Relaxed crystal structures

Zr2PtSb4 (I4/mmm), relaxed in r2SCAN+rVV10:
{"group": "I4/mmm", "cell": {"a": 3.706, "c": 21.962}, "sites": [["Zr", "4e", 0, 0, 0.1425], ["Pt", "2a", 0, 0, 0], ["Sb", "4e", 0, 0, 0.2919], ["Sb", "4e", 0, 0, 0.4342]]}

Zr2PtSb4 (P-4m2), relaxed in r2SCAN+rVV10:
{"group": "P-4m2", "cell": {"a": 4.242, "c": 9.031}, "sites": [["Pt", "1a", 0, 0, 0], ["Sb", "2g", 0, 0.5, 0.1633], ["Zr", "2g", 0, 0.5, 0.75], ["Sb", "1c", 0.5, 0.5, 0.5], ["Sb", "1d", 0, 0, 0.5]]}

Zr2PtSb4 (Pbam), relaxed in r2SCAN+rVV10:
{"group": "Pbam", "cell": {"a": 7.139, "b": 11.886, "c": 4.097}, "sites": [["Pt", "2a", 0, 0, 0], ["Zr", "4h", 0.107, 0.3263, 0.5], ["Sb", "4h", 0.2291, 0.059, 0.5], ["Sb", "4g", 0.3911, 0.2881, 0]]}

Zr2PtSb3 (P-4m2), relaxed in r2SCAN+rVV10:
{"group": "P-4m2", "cell": {"a": 3.935, "c": 8.614}, "sites": [["Pt", "1a", 0, 0, 0], ["Sb", "1b", 0.5, 0.5, 0], ["Zr", "2g", 0, 0.5, 0.2594], ["Sb", "2g", 0, 0.5, 0.6181]]}

Zr2PtSb4 (P21/m), relaxed in r2SCAN+rVV10:
{"group": "P2_1/m", "cell": {"a": 7.073, "b": 3.951, "c": 11.778, "beta": 88.91}, "sites": [["Zr", "2e", 0.236, 0.25, 0.1527], ["Zr", "2e", 0.7199, 0.25, 0.2812], ["Sb", "2e", 0.8605, 0.25, 0.0369], ["Sb", "2e", 0.3057, 0.25, 0.5006], ["Sb", "2e", 0.9628, 0.25, 0.7065], ["Sb", "2e", 0.4507, 0.25, 0.867], ["Pt", "2e", 0.5942, 0.25, 0.6472]]}

Zr2PtSb4 (P21/m), relaxed in r2SCAN+rVV10:
{"group": "P2_1/m", "cell": {"a": 8.506, "b": 4.22, "c": 9.866, "beta": 115.37}, "sites": [["Pt", "2e", 0.1234, 0.25, 0.0004], ["Sb", "2e", 0.2257, 0.75, 0.1793], ["Sb", "2e", 0.6652, 0.75, 0.1256], ["Zr", "2e", 0.5113, 0.25, 0.2499], ["Zr", "2e", -0.0092, 0.25, 0.2442], ["Sb", "2e", 0.366, 0.25, 0.4936], ["Sb", "2e", 0.8819, 0.25, 0.5023]]}

Zr2PtSb4 (P21/m), relaxed in r2SCAN+rVV10:
{"group": "P2_1/m", "cell": {"a": 18.339, "b": 3.945, "c": 8.886, "beta": 82.03}, "sites": [["Pt", "2e", 0.1651, 0.25, 0.3823], ["Pt", "2e", 0.3306, 0.75, 0.0491], ["Zr", "2e", 0.3407, 0.25, 0.3076], ["Zr", "2e", 0.5512, 0.25, 0.2443], ["Zr", "2e", 0.7788, 0.25, 0.1746], ["Zr", "2e", -0.0028, 0.25, 0.2392], ["Sb", "2e", 0.0646, 0.75, 0.4295], ["Sb", "2e", 0.2454, 0.75, 0.4844], ["Sb", "2e", 0.4468, 0.75, 0.4041], ["Sb", "2e", 0.664, 0.75, 0.3193], ["Sb", "2e", 0.8759, 0.75, 0.3032], ["Sb", "2e", 0.2258, 0.25, 0.0848], ["Sb", "2e", 0.079, 0.75, 0.0334], ["Sb", "2e", 0.4329, 0.25, 0.0151]]}

Zr2PtSb4 (P21/m), relaxed in r2SCAN+rVV10:
{"group": "P2_1/m", "cell": {"a": 18.056, "b": 3.978, "c": 9.153, "beta": 104.75}, "sites": [["Pt", "2e", 0.7302, 0.25, 0.3793], ["Pt", "2e", 0.8285, 0.75, 0.0313], ["Zr", "2e", 0.8935, 0.25, 0.2889], ["Zr", "2e", 0.0994, 0.25, 0.2221], ["Zr", "2e", 0.3278, 0.25, 0.1848], ["Zr", "2e", 0.5468, 0.25, 0.2753], ["Sb", "2e", 0.8306, 0.75, 0.4549], ["Sb", "2e", 0.0223, 0.75, 0.3741], ["Sb", "2e", 0.2274, 0.75, 0.29], ["Sb", "2e", 0.442, 0.75, 0.3573], ["Sb", "2e", 0.6501, 0.75, 0.466], ["Sb", "2e", 0.7273, 0.25, 0.0761], ["Sb", "2e", 0.9342, 0.25, 0.0162], ["Sb", "2e", 0.5709, 0.75, 0.0383]]}

Zr2PtSb4 (P21/m), relaxed in r2SCAN+rVV10:
{"group": "P2_1/m", "cell": {"a": 18.165, "b": 3.992, "c": 9.055, "beta": 104.24}, "sites": [["Pt", "2e", 0.7342, 0.25, 0.3923], ["Sb", "2e", 0.8367, 0.75, 0.0538], ["Zr", "2e", 0.8986, 0.25, 0.2879], ["Zr", "2e", 0.0991, 0.25, 0.2044], ["Zr", "2e", 0.3216, 0.25, 0.1794], ["Zr", "2e", 0.5484, 0.25, 0.2771], ["Sb", "2e", 0.8361, 0.75, 0.4643], ["Sb", "2e", 0.0235, 0.75, 0.3631], ["Sb", "2e", 0.226, 0.75, 0.2935], ["Sb", "2e", 0.4399, 0.75, 0.3521], ["Sb", "2e", 0.6502, 0.75, 0.4715], ["Sb", "2e", 0.7048, 0.25, 0.0888], ["Pt", "2e", 0.9491, 0.25, 0.0155], ["Sb", "2e", 0.5676, 0.75, 0.0342]]}

Zr2PtSb4 (Pm), relaxed in r2SCAN+rVV10:
{"group": "Pm", "cell": {"a": 18.167, "b": 3.985, "c": 9.048, "beta": 104.08}, "sites": [["Pt", "1a", 0.732, 0, 0.386], ["Pt", "1b", 0.2667, 0.5, 0.6171], ["Zr", "1a", 0.8978, 0, 0.2871], ["Zr", "1b", 0.1034, 0.5, 0.7171], ["Zr", "1a", 0.1018, 0, 0.215], ["Zr", "1b", 0.8971, 0.5, 0.788], ["Zr", "1a", 0.3249, 0, 0.1826], ["Zr", "1b", 0.6753, 0.5, 0.816], ["Zr", "1a", 0.5466, 0, 0.2718], ["Zr", "1b", 0.4508, 0.5, 0.7198], ["Sb", "1b", 0.8335, 0.5, 0.4591], ["Sb", "1a", 0.1661, 0, 0.5449], ["Sb", "1b", 0.0233, 0.5, 0.3689], ["Sb", "1a", 0.9764, 0, 0.6344], ["Sb", "1b", 0.2275, 0.5, 0.2909], ["Sb", "1a", 0.7711, 0, 0.7011], ["Sb", "1b", 0.4402, 0.5, 0.3521], ["Sb", "1a", 0.558, 0, 0.6419], ["Sb", "1b", 0.6484, 0.5, 0.4667], ["Sb", "1a", 0.3482, 0, 0.5329], ["Sb", "1a", 0.6947, 0, 0.0827], ["Sb", "1b", 0.8323, 0.5, 0.0499], ["Pt", "1a", 0.9429, 0, 0.0156], ["Sb", "1b", 0.052, 0.5, 0.9854], ["Pt", "1a", 0.1675, 0, 0.9579], ["Sb", "1b", 0.269, 0.5, 0.9219], ["Sb", "1a", 0.4225, 0, 0.9562], ["Sb", "1b", 0.5595, 0.5, 0.0263]]}

Zr2PtSb4 (C2/m), relaxed in r2SCAN+rVV10:
{"group": "C2/m", "cell": {"a": 11.375, "b": 4.065, "c": 8.38, "beta": 122.57}, "sites": [["Zr", "4i", 0.1697, 0, 0.175], ["Sb", "4i", 0.4474, 0, 0.1434], ["Sb", "4i", 0.3423, 0.5, 0.4763], ["Pt", "2d", 0, 0.5, 0.5]]}

Zr2PtSb4 (P21/m), relaxed in r2SCAN+rVV10:
{"group": "P2_1/m", "cell": {"a": 18.126, "b": 3.971, "c": 8.933, "beta": 81.71}, "sites": [["Pt", "2e", 0.1647, 0.25, 0.3817], ["Sb", "2e", 0.3411, 0.75, 0.0486], ["Zr", "2e", 0.345, 0.25, 0.2995], ["Zr", "2e", 0.5526, 0.25, 0.2337], ["Zr", "2e", 0.7753, 0.25, 0.1797], ["Zr", "2e", -0.0011, 0.25, 0.2457], ["Sb", "2e", 0.0648, 0.75, 0.4321], ["Sb", "2e", 0.2474, 0.75, 0.4779], ["Sb", "2e", 0.4495, 0.75, 0.3991], ["Sb", "2e", 0.6616, 0.75, 0.3287], ["Sb", "2e", 0.8744, 0.75, 0.308], ["Sb", "2e", 0.1993, 0.25, 0.0832], ["Sb", "2e", 0.0711, 0.75, 0.0267], ["Pt", "2e", 0.4493, 0.25, 0.0151]]}

Zr2PtSb4 (Cmcm), relaxed in r2SCAN+rVV10:
{"group": "Cmcm", "cell": {"a": 4.011, "b": 17.681, "c": 17.944}, "sites": [["Pt", "4a", 0, 0, 0], ["Pt", "4c", 0, 0.1988, 0.25], ["Sb", "4c", 0, 0.0466, 0.25], ["Sb", "8f", 0, 0.5232, 0.1018], ["Zr", "8f", 0, 0.1447, 0.078], ["Zr", "8f", 0, 0.0953, 0.8614], ["Sb", "8f", 0, 0.7374, 0.1572], ["Sb", "8f", 0, 0.6793, 0.959], ["Sb", "4c", 0, 0.3561, 0.25]]}

Zr2PtSb4 (P21/m), relaxed in r2SCAN+rVV10:
{"group": "P2_1/m", "cell": {"a": 7.997, "b": 18.105, "c": 9.061, "beta": 102.78}, "sites": [["Pt", "2a", 0, 0, 0], ["Pt", "2b", 0.5, 0, 0], ["Pt", "2e", 0.1019, 0.25, 0.4004], ["Pt", "2e", 0.5987, 0.25, 0.4031], ["Sb", "2e", 0.0838, 0.25, 0.099], ["Sb", "2e", 0.4665, 0.25, 0.1006], ["Sb", "4f", 0.261, 0.0938, 0.0448], ["Sb", "4f", 0.7622, 0.1013, 0.0474], ["Zr", "4f", 0.0724, 0.0794, 0.2902], ["Zr", "4f", 0.5726, 0.0789, 0.2903], ["Zr", "4f", 0.0458, 0.8618, 0.1891], ["Zr", "4f", 0.5484, 0.8617, 0.1875], ["Sb", "4f", 0.37, 0.1567, 0.4788], ["Sb", "4f", 0.8686, 0.158, 0.4755], ["Sb", "4f", 0.3395, 0.9588, 0.3577], ["Sb", "4f", 0.8398, 0.9595, 0.3593], ["Sb", "2e", 0.3204, 0.75, 0.2814], ["Sb", "2e", 0.8215, 0.75, 0.286]]}

Zr2PtSb4 (P21/m), relaxed in r2SCAN+rVV10:
{"group": "P2_1/m", "cell": {"a": 7.998, "b": 18.07, "c": 9.065, "beta": 102.81}, "sites": [["Pt", "4f", 0.2626, -0.0001, 0.001], ["Pt", "2e", 0.8515, 0.25, 0.4003], ["Pt", "2e", 0.3489, 0.25, 0.4029], ["Sb", "2e", 0.8355, 0.25, 0.0986], ["Sb", "2e", 0.2148, 0.25, 0.1004], ["Sb", "4f", 0.0109, 0.0913, 0.0433], ["Sb", "4f", 0.5123, 0.1044, 0.049], ["Zr", "4f", 0.8232, 0.0795, 0.2895], ["Zr", "4f", 0.3217, 0.0794, 0.2904], ["Zr", "4f", 0.7991, 0.862, 0.1879], ["Zr", "4f", 0.2949, 0.8615, 0.1885], ["Sb", "4f", 0.12, 0.1568, 0.4788], ["Sb", "4f", 0.6187, 0.1578, 0.476], ["Sb", "4f", 0.0913, 0.9592, 0.362], ["Sb", "4f", 0.5879, 0.9596, 0.354], ["Sb", "2e", 0.0714, 0.75, 0.2862], ["Sb", "2e", 0.5706, 0.75, 0.2817]]}

Zr2PtSb4 (P21/m), relaxed in r2SCAN+rVV10:
{"group": "P2_1/m", "cell": {"a": 9.636, "b": 3.94, "c": 17.404, "beta": 105.14}, "sites": [["Zr", "2e", 0.1003, 0.25, 0.3942], ["Zr", "2e", 0.373, 0.25, 0.6046], ["Zr", "2e", 0.6587, 0.25, 0.8295], ["Zr", "2e", 0.8379, 0.25, 0.185], ["Pt", "2e", 0.7012, 0.25, 0.6659], ["Pt", "2e", 0.8568, 0.25, 0.0063], ["Sb", "2e", 0.0062, 0.25, 0.8965], ["Sb", "2e", 0.123, 0.25, 0.6842], ["Sb", "2e", 0.1664, 0.25, 0.236], ["Sb", "2e", 0.3315, 0.25, 0.0396], ["Sb", "2e", 0.3904, 0.25, 0.8859], ["Sb", "2e", 0.418, 0.25, 0.4343], ["Sb", "2e", 0.5669, 0.25, 0.2589], ["Sb", "2e", 0.8489, 0.25, 0.4744]]}
